Relaxed structures from a DFT study of interstitial Mo at the Frank partial of interstitial type in Si (Fd-3m)

They can include metastable forms and reference structures, such as a clean host or a free molecule. Learned potentials proposed many of the starting structures, and made any amorphous part.

The defect in the dipole's cell (MoSi624), relaxed in r2SCAN:
625
Lattice="20.0514 -20.3168 -0.0005 20.2121 20.3168 -0.0013 0 0 15.3992" pbc="T T T"
Si 25.363 -12.43 0.019
Si 18.666 -9.754 0.025
Si 14.151 -9.109 0.018
Si 20.912 -9.026 0.038
Si 28.244 2.88 0.029
Si 30.055 4.482 0.024
Si 25.604 6.825 0.049
Si 30.027 6.795 -0.001
Si 18.815 9.019 0.033
Si 25.6 9.215 0.012
Si 21.063 9.771 0.014
Si 14.329 12.399 0.015
Si 25.377 -10.093 0.051
Si 27.663 -9.584 0.091
Si 27.66 -7.212 0.1
Si 14.154 -6.73 0.05
Si 20.927 -6.68 0.071
Si 29.942 -6.718 0.127
Si 23.204 -6.023 0.081
Si 16.392 -5.879 0.068
Si 23.239 -3.655 0.108
Si 16.403 -3.505 0.113
Si 25.534 -3.017 0.121
Si 11.806 -2.799 0.123
Si 18.684 -2.735 0.115
Si 21.099 2.749 0.107
Si 23.396 3.521 0.089
Si 16.483 3.599 0.128
Si 23.381 5.912 0.055
Si 16.523 5.974 0.09
Si 9.794 6.531 0.125
Si 18.804 6.666 0.069
Si 12.063 7.105 0.109
Si 12.059 9.479 0.088
Si 14.332 10.05 0.051
Si 29.983 -4.376 0.176
Si 25.396 -0.615 0.196
Si 18.739 -0.364 0.175
Si 21.019 0.375 0.163
Si 14.193 2.882 0.158
Si 9.77 4.139 0.174
Si 27.629 -0.032 0.334
Si 14.188 0.468 0.272
Si 11.919 -0.295 0.428
Si 31.453 1.566 1.408
Si 8.265 -1.329 1.475
Si 5.974 -1.132 1.603
Si 33.543 -1.088 1.608
Si 35.686 -1.913 1.734
Si 5.926 1.127 1.66
Si 33.693 1.179 1.662
Si 22.027 18.35 1.741
Si 19.722 -19.149 1.778
Si 8.494 -3.616 1.849
Si 3.81 1.945 1.752
Si 37.796 1.99 1.775
Si 22.108 16.01 1.841
Si 19.871 19.156 1.76
Si 24.118 -16.077 1.879
Si 17.582 -15.984 1.868
Si 19.774 -15.204 1.875
Si 26.451 -13.28 1.943
Si 13.131 -13.119 1.894
Si 19.771 -12.873 1.911
Si 15.309 -12.18 1.909
Si 22.004 -12.158 1.925
Si 15.302 -9.831 1.939
Si 10.823 -9.517 1.913
Si 10.862 -7.148 1.902
Si 6.371 -4.741 1.851
Si 33.299 -4.701 1.872
Si 35.593 -4.226 1.87
Si 26.889 3.573 1.934
Si 31.267 3.827 1.89
Si 6.366 4.716 1.903
Si 33.377 4.885 1.88
Si 26.78 6.041 1.948
Si 28.847 7.316 1.931
Si 22.216 9.031 1.942
Si 28.889 9.678 1.923
Si 24.436 9.908 1.932
Si 17.7 12.157 1.914
Si 24.43 12.264 1.895
Si 19.934 12.884 1.898
Si 13.245 13.274 1.932
Si 26.608 13.255 1.878
Si 19.914 15.217 1.858
Si 28.756 -10.486 2.02
Si 22.024 -9.824 1.96
Si 24.3 -9.214 1.977
Si 17.529 -8.999 1.953
Si 31.024 -7.589 2.036
Si 24.32 -6.853 2.006
Si 17.539 -6.641 1.989
Si 26.603 -6.257 2.022
Si 12.99 -6.003 1.98
Si 19.801 -5.882 2
Si 12.977 -3.575 2.039
Si 19.835 -3.52 2.034
Si 22.127 -2.804 2.04
Si 15.244 -2.729 2.045
Si 24.586 2.738 1.999
Si 19.933 3.526 2.029
Si 19.953 5.891 1.995
Si 13.134 6.177 2.036
Si 22.218 6.664 1.976
Si 15.412 6.816 2.012
Si 8.707 7.457 2.035
Si 15.425 9.182 1.976
Si 17.697 9.818 1.955
Si 10.981 10.368 2.027
Si 26.652 -3.853 2.054
Si 28.944 -3.274 2.081
Si 22.16 -0.424 2.09
Si 24.435 0.334 2.139
Si 17.593 0.422 2.107
Si 17.636 2.797 2.053
Si 10.808 3.138 2.133
Si 13.094 3.777 2.075
Si 28.958 -0.841 2.249
Si 15.323 -0.339 2.168
Si 10.871 0.707 2.431
Si 8.805 -0.066 3.337
Si 30.894 0.222 3.254
Si 4.985 -1.913 3.552
Si 32.476 -1.534 3.614
Si 7.125 1.59 3.582
Si 34.64 1.971 3.611
Si 20.727 -18.349 3.711
Si 2.821 -1.16 3.66
Si 36.738 -1.135 3.662
Si 2.812 1.15 3.683
Si 36.78 1.18 3.687
Si 18.838 18.36 3.684
Si 20.838 -16.008 3.795
Si 23.055 -15.279 3.809
Si 16.494 -15.207 3.796
Si 23.089 -12.967 3.846
Si 16.456 -12.885 3.829
Si 18.667 -12.091 3.839
Si 11.972 -10.185 3.834
Si 7.566 -7.652 3.815
Si 9.709 -6.503 3.815
Si 5.161 -4.198 3.765
Si 9.722 -4.12 3.799
Si 32.239 -3.848 3.807
Si 7.452 3.866 3.824
Si 30.008 4.244 3.819
Si 34.541 4.268 3.79
Si 30.009 6.629 3.825
Si 32.149 7.773 3.817
Si 27.739 10.308 3.842
Si 21.049 12.112 3.828
Si 23.258 12.931 3.815
Si 16.61 12.963 3.837
Si 16.621 15.281 3.793
Si 23.208 15.252 3.775
Si 18.835 16.016 3.778
Si 25.369 -12.42 3.868
Si 25.386 -10.08 3.9
Si 18.669 -9.752 3.874
Si 27.672 -9.564 3.938
Si 14.136 -9.135 3.866
Si 20.917 -9.016 3.887
Si 27.669 -7.186 3.946
Si 14.148 -6.748 3.899
Si 20.94 -6.665 3.92
Si 23.22 -5.99 3.931
Si 16.385 -5.888 3.917
Si 27.972 2.835 3.927
Si 23.396 3.516 3.927
Si 23.378 5.904 3.901
Si 16.526 5.974 3.94
Si 18.807 6.665 3.92
Si 25.612 6.78 3.875
Si 18.816 9.019 3.883
Si 25.603 9.186 3.851
Si 12.066 9.463 3.94
Si 21.064 9.768 3.866
Si 14.335 10.049 3.897
Si 14.334 12.4 3.855
Si 29.937 -6.629 3.952
Si 29.949 -4.24 3.987
Si 23.268 -3.613 3.961
Si 16.399 -3.511 3.962
Si 25.559 -2.919 3.974
Si 11.805 -2.8 3.974
Si 18.68 -2.738 3.962
Si 18.736 -0.367 4.019
Si 21.015 0.372 4.006
Si 21.1 2.746 3.951
Si 14.197 2.881 4.009
Si 16.489 3.598 3.979
Si 9.769 4.137 4.023
Si 9.795 6.528 3.974
Si 12.066 7.094 3.961
Si 25.605 -0.494 4.059
Si 27.893 0.279 4.114
Si 14.189 0.466 4.121
Si 11.921 -0.296 4.277
Si 8.258 -1.329 5.325
Si 31.347 1.408 5.333
Si 5.966 -1.131 5.457
Si 5.922 1.127 5.517
Si 33.634 1.179 5.505
Si 19.702 -19.15 5.633
Si 35.776 -1.932 5.613
Si 33.668 -1.086 5.562
Si 3.806 1.944 5.613
Si 37.77 1.982 5.631
Si 22.013 18.354 5.595
Si 19.853 19.156 5.618
Si 24.12 -16.078 5.73
Si 17.572 -15.991 5.712
Si 19.766 -15.208 5.722
Si 13.105 -13.166 5.735
Si 10.862 -7.16 5.746
Si 6.365 -4.736 5.703
Si 33.319 -4.726 5.734
Si 35.609 -4.24 5.72
Si 8.491 -3.615 5.699
Si 31.219 3.707 5.719
Si 33.335 4.827 5.715
Si 24.43 12.254 5.742
Si 19.933 12.886 5.749
Si 26.601 13.26 5.729
Si 19.913 15.22 5.71
Si 22.105 16.014 5.693
Si 26.452 -13.279 5.791
Si 19.768 -12.877 5.758
Si 15.288 -12.206 5.753
Si 22.002 -12.158 5.773
Si 15.292 -9.851 5.785
Si 22.023 -9.824 5.808
Si 10.821 -9.534 5.754
Si 24.299 -9.21 5.824
Si 17.52 -9.009 5.8
Si 31.021 -7.572 5.847
Si 17.535 -6.65 5.836
Si 12.989 -6.011 5.826
Si 19.797 -5.886 5.846
Si 6.367 4.717 5.752
Si 19.957 5.889 5.848
Si 26.763 6.048 5.813
Si 22.224 6.658 5.829
Si 28.86 7.261 5.756
Si 22.217 9.026 5.794
Si 15.426 9.183 5.825
Si 28.896 9.639 5.754
Si 17.699 9.817 5.805
Si 24.441 9.89 5.775
Si 17.701 12.156 5.767
Si 13.254 13.255 5.782
Si 28.756 -10.485 5.864
Si 24.32 -6.848 5.851
Si 26.601 -6.245 5.868
Si 26.638 -3.837 5.889
Si 12.977 -3.58 5.887
Si 19.831 -3.523 5.881
Si 28.916 -3.208 5.918
Si 22.121 -2.802 5.885
Si 15.244 -2.731 5.894
Si 22.161 -0.423 5.925
Si 24.433 0.332 5.949
Si 24.529 2.735 5.875
Si 17.644 2.797 5.905
Si 19.945 3.524 5.884
Si 26.79 3.593 5.86
Si 13.096 3.774 5.925
Si 13.137 6.172 5.887
Si 15.413 6.817 5.861
Si 8.708 7.458 5.883
Si 10.978 10.378 5.856
Si 15.325 -0.34 6.017
Si 17.596 0.421 5.955
Si 10.809 3.137 5.982
Si 28.845 -0.751 6.151
Si 10.876 0.707 6.278
Si 8.812 -0.068 7.183
Si 30.817 0.119 7.184
Si 4.972 -1.91 7.405
Si 7.137 1.591 7.428
Si 32.464 -1.563 7.487
Si 2.805 -1.159 7.518
Si 2.792 1.151 7.539
Si 36.733 1.179 7.541
Si 34.576 1.958 7.481
Si 20.7 -18.353 7.572
Si 20.829 -16.013 7.643
Si 16.483 -15.217 7.638
Si 5.156 -4.194 7.617
Si 9.723 -4.122 7.643
Si 36.747 -1.136 7.562
Si 34.526 4.258 7.631
Si 23.205 15.252 7.624
Si 18.835 16.016 7.633
Si 18.843 18.362 7.563
Si 23.048 -15.283 7.656
Si 23.083 -12.972 7.694
Si 16.449 -12.894 7.671
Si 25.364 -12.427 7.715
Si 18.66 -12.099 7.684
Si 11.971 -10.191 7.677
Si 25.379 -10.089 7.745
Si 18.662 -9.759 7.72
Si 14.135 -9.14 7.711
Si 20.91 -9.024 7.734
Si 7.571 -7.661 7.652
Si 14.148 -6.751 7.746
Si 9.71 -6.505 7.658
Si 32.239 -3.874 7.657
Si 7.454 3.868 7.673
Si 29.996 4.21 7.662
Si 30.015 6.607 7.666
Si 25.614 6.786 7.745
Si 32.147 7.764 7.659
Si 18.814 9.02 7.735
Si 25.605 9.188 7.705
Si 21.063 9.77 7.715
Si 14.336 10.046 7.749
Si 27.748 10.295 7.673
Si 21.046 12.114 7.679
Si 14.336 12.395 7.713
Si 23.257 12.929 7.662
Si 16.61 12.961 7.691
Si 16.622 15.278 7.652
Si 27.666 -9.576 7.782
Si 27.659 -7.202 7.784
Si 20.93 -6.675 7.766
Si 29.934 -6.665 7.767
Si 23.208 -6.003 7.778
Si 16.385 -5.891 7.764
Si 29.95 -4.294 7.767
Si 23.249 -3.628 7.806
Si 16.399 -3.513 7.81
Si 25.532 -2.94 7.818
Si 11.806 -2.8 7.821
Si 18.681 -2.74 7.811
Si 21.103 2.744 7.819
Si 27.951 2.802 7.803
Si 23.399 3.517 7.816
Si 16.489 3.599 7.828
Si 23.38 5.904 7.763
Si 16.525 5.976 7.79
Si 9.795 6.53 7.823
Si 18.806 6.666 7.77
Si 12.066 7.099 7.803
Si 12.063 9.47 7.777
Si 25.507 -0.514 7.901
Si 18.74 -0.367 7.868
Si 21.022 0.369 7.852
Si 14.198 2.881 7.859
Si 9.77 4.139 7.872
Si 27.749 0.229 7.983
Si 14.191 0.467 7.971
Si 11.923 -0.295 8.125
Si 8.266 -1.331 9.169
Si 31.269 1.397 9.215
Si 5.975 -1.131 9.3
Si 5.934 1.128 9.359
Si 33.559 1.179 9.387
Si 19.661 -19.149 9.493
Si 6.37 -4.74 9.546
Si 8.494 -3.618 9.546
Si 35.718 -1.923 9.495
Si 33.594 -1.086 9.466
Si 3.82 1.945 9.45
Si 37.714 1.976 9.497
Si 22.102 16.013 9.545
Si 22.005 18.354 9.46
Si 19.842 19.156 9.497
Si 24.119 -16.077 9.578
Si 17.559 -15.996 9.56
Si 19.755 -15.216 9.569
Si 26.45 -13.28 9.639
Si 13.11 -13.155 9.58
Si 19.757 -12.885 9.606
Si 15.292 -12.204 9.598
Si 21.991 -12.172 9.621
Si 15.293 -9.848 9.632
Si 10.825 -9.525 9.598
Si 17.521 -9.01 9.647
Si 10.862 -7.154 9.59
Si 33.312 -4.731 9.592
Si 35.599 -4.237 9.573
Si 31.221 3.72 9.572
Si 6.366 4.716 9.601
Si 33.337 4.835 9.555
Si 28.878 7.276 9.598
Si 22.216 9.03 9.643
Si 28.899 9.649 9.593
Si 24.439 9.899 9.623
Si 17.697 12.16 9.624
Si 24.431 12.259 9.588
Si 19.93 12.888 9.602
Si 13.249 13.252 9.638
Si 26.606 13.255 9.569
Si 19.908 15.223 9.567
Si 28.753 -10.488 9.712
Si 22.009 -9.841 9.655
Si 24.283 -9.236 9.671
Si 31.021 -7.589 9.68
Si 24.295 -6.882 9.697
Si 17.533 -6.65 9.684
Si 26.573 -6.298 9.712
Si 12.991 -6.006 9.673
Si 19.795 -5.89 9.695
Si 26.601 -3.91 9.718
Si 12.978 -3.577 9.734
Si 19.828 -3.526 9.731
Si 28.894 -3.38 9.687
Si 22.117 -2.811 9.738
Si 15.245 -2.73 9.743
Si 19.935 3.525 9.737
Si 19.954 5.891 9.698
Si 26.784 6.05 9.678
Si 13.134 6.179 9.736
Si 22.219 6.663 9.681
Si 15.411 6.819 9.713
Si 8.706 7.456 9.732
Si 15.423 9.186 9.68
Si 17.696 9.82 9.658
Si 10.977 10.367 9.697
Si 28.739 -1.016 9.837
Si 22.144 -0.428 9.786
Si 24.411 0.324 9.812
Si 17.597 0.421 9.803
Si 24.574 2.73 9.76
Si 17.638 2.797 9.756
Si 10.809 3.139 9.831
Si 26.866 3.592 9.761
Si 13.094 3.778 9.774
Si 15.326 -0.339 9.866
Si 10.876 0.707 10.127
Si 30.541 0.008 10.922
Si 8.811 -0.069 11.032
Si 4.993 -1.916 11.248
Si 7.136 1.591 11.279
Si 20.727 -18.35 11.395
Si 32.331 -1.525 11.386
Si 2.832 -1.16 11.36
Si 36.679 -1.133 11.447
Si 2.813 1.15 11.372
Si 36.66 1.184 11.415
Si 34.483 1.971 11.372
Si 18.795 18.369 11.431
Si 20.829 -16.011 11.489
Si 23.047 -15.283 11.505
Si 16.48 -15.217 11.487
Si 23.08 -12.974 11.543
Si 16.442 -12.892 11.523
Si 18.654 -12.104 11.534
Si 11.996 -10.133 11.527
Si 7.572 -7.657 11.498
Si 9.713 -6.505 11.506
Si 5.164 -4.201 11.463
Si 9.725 -4.121 11.492
Si 32.23 -3.862 11.511
Si 7.454 3.868 11.523
Si 34.516 4.274 11.482
Si 30.142 4.439 11.538
Si 30.089 6.765 11.52
Si 32.21 7.847 11.514
Si 25.604 9.2 11.549
Si 27.75 10.302 11.517
Si 21.049 12.114 11.528
Si 23.26 12.928 11.51
Si 16.601 12.97 11.547
Si 23.209 15.25 11.472
Si 16.607 15.29 11.513
Si 18.821 16.021 11.487
Si 25.362 -12.432 11.565
Si 25.374 -10.096 11.595
Si 18.655 -9.765 11.57
Si 27.66 -9.587 11.636
Si 14.156 -9.109 11.561
Si 20.901 -9.039 11.584
Si 27.653 -7.217 11.635
Si 14.156 -6.73 11.595
Si 20.915 -6.693 11.618
Si 29.936 -6.712 11.609
Si 23.191 -6.043 11.629
Si 16.393 -5.88 11.614
Si 29.959 -4.362 11.59
Si 23.381 5.91 11.61
Si 16.523 5.975 11.64
Si 18.804 6.666 11.619
Si 25.612 6.803 11.59
Si 18.814 9.02 11.584
Si 12.059 9.478 11.632
Si 21.063 9.77 11.565
Si 14.331 10.053 11.603
Si 14.326 12.404 11.575
Si 23.222 -3.678 11.658
Si 16.403 -3.506 11.661
Si 25.505 -3.026 11.664
Si 11.807 -2.799 11.67
Si 18.683 -2.736 11.662
Si 18.733 -0.365 11.721
Si 21.01 0.374 11.705
Si 21.098 2.748 11.666
Si 14.194 2.883 11.708
Si 28.179 3.152 11.748
Si 23.394 3.523 11.662
Si 16.484 3.599 11.678
Si 9.77 4.14 11.722
Si 9.794 6.531 11.673
Si 12.063 7.104 11.656
Si 25.409 -0.622 11.761
Si 14.191 0.468 11.821
Si 27.719 -0.552 11.885
Si 11.923 -0.295 11.975
Si 29.269 1.133 12.618
Si 8.27 -1.331 13.021
Si 5.979 -1.133 13.15
Si 5.93 1.126 13.209
Si 19.707 -19.149 13.311
Si 33.537 1.167 13.317
Si 3.816 1.945 13.299
Si 37.776 1.986 13.299
Si 22.029 18.35 13.292
Si 19.874 19.157 13.32
Si 24.118 -16.076 13.427
Si 17.565 -15.989 13.409
Si 19.76 -15.21 13.418
Si 10.864 -7.144 13.445
Si 6.373 -4.744 13.397
Si 35.574 -4.215 13.429
Si 8.496 -3.619 13.396
Si 35.586 -1.891 13.365
Si 33.404 -1.087 13.407
Si 33.442 4.947 13.439
Si 28.875 7.32 13.45
Si 28.896 9.68 13.448
Si 24.433 12.259 13.439
Si 19.932 12.886 13.448
Si 26.611 13.251 13.421
Si 19.911 15.219 13.41
Si 22.106 16.01 13.391
Si 26.45 -13.28 13.491
Si 13.15 -13.068 13.451
Si 19.76 -12.881 13.456
Si 15.326 -12.158 13.459
Si 21.994 -12.169 13.471
Si 15.31 -9.814 13.488
Si 22.011 -9.839 13.507
Si 10.83 -9.512 13.452
Si 24.287 -9.239 13.525
Si 17.535 -8.992 13.502
Si 17.54 -6.637 13.537
Si 12.993 -6.001 13.525
Si 19.8 -5.883 13.548
Si 33.284 -4.698 13.469
Si 31.302 4.021 13.512
Si 6.366 4.716 13.451
Si 19.953 5.892 13.546
Si 26.77 6.111 13.534
Si 22.218 6.667 13.529
Si 22.217 9.032 13.492
Si 15.423 9.184 13.528
Si 17.696 9.819 13.506
Si 24.442 9.9 13.474
Si 17.699 12.158 13.469
Si 13.236 13.275 13.498
Si 28.753 -10.488 13.567
Si 31.011 -7.576 13.557
Si 24.299 -6.885 13.551
Si 26.581 -6.305 13.572
Si 26.629 -3.914 13.58
Si 12.979 -3.574 13.586
Si 28.984 -3.59 13.612
Si 19.831 -3.52 13.583
Si 22.121 -2.811 13.587
Si 15.246 -2.728 13.594
Si 22.138 -0.424 13.634
Si 17.635 2.798 13.605
Si 24.597 2.755 13.58
Si 19.931 3.526 13.583
Si 26.873 3.695 13.628
Si 13.092 3.779 13.624
Si 13.133 6.181 13.586
Si 15.41 6.818 13.562
Si 8.706 7.456 13.583
Si 10.974 10.378 13.56
Si 28.926 -1.289 13.744
Si 15.325 -0.338 13.719
Si 24.402 0.341 13.653
Si 17.596 0.423 13.658
Si 10.808 3.139 13.681
Si 31.392 1.767 13.906
Si 10.874 0.708 13.978
Si 8.81 -0.068 14.884
Si 4.992 -1.916 15.098
Si 7.133 1.59 15.129
Si 20.721 -18.348 15.245
Si 31.968 -1.366 15.249
Si 2.83 -1.16 15.207
Si 36.743 -1.134 15.23
Mo 29.797 0.463 15.154
Si 2.808 1.151 15.223
Si 36.815 1.181 15.23
Si 34.683 1.977 15.17
Si 18.84 18.356 15.24
Si 20.83 -16.009 15.339
Si 5.164 -4.201 15.313
Si 9.724 -4.12 15.346
Si 23.21 15.249 15.321
Si 16.61 15.288 15.348
Si 18.829 16.013 15.33
Si 23.049 -15.282 15.355
Si 16.508 -15.201 15.35
Si 23.082 -12.972 15.394
Si 16.461 -12.879 15.381
Si 18.67 -12.092 15.389
Si 11.986 -10.136 15.386
Si 7.573 -7.655 15.357
Si 9.713 -6.503 15.362
Si 32.212 -3.748 15.372
Si 7.453 3.867 15.373
Si 34.561 4.275 15.354
Si 32.183 7.843 15.377
Si 27.751 10.305 15.383
Si 21.05 12.114 15.376
Si 23.261 12.928 15.361
Si 16.604 12.968 15.388
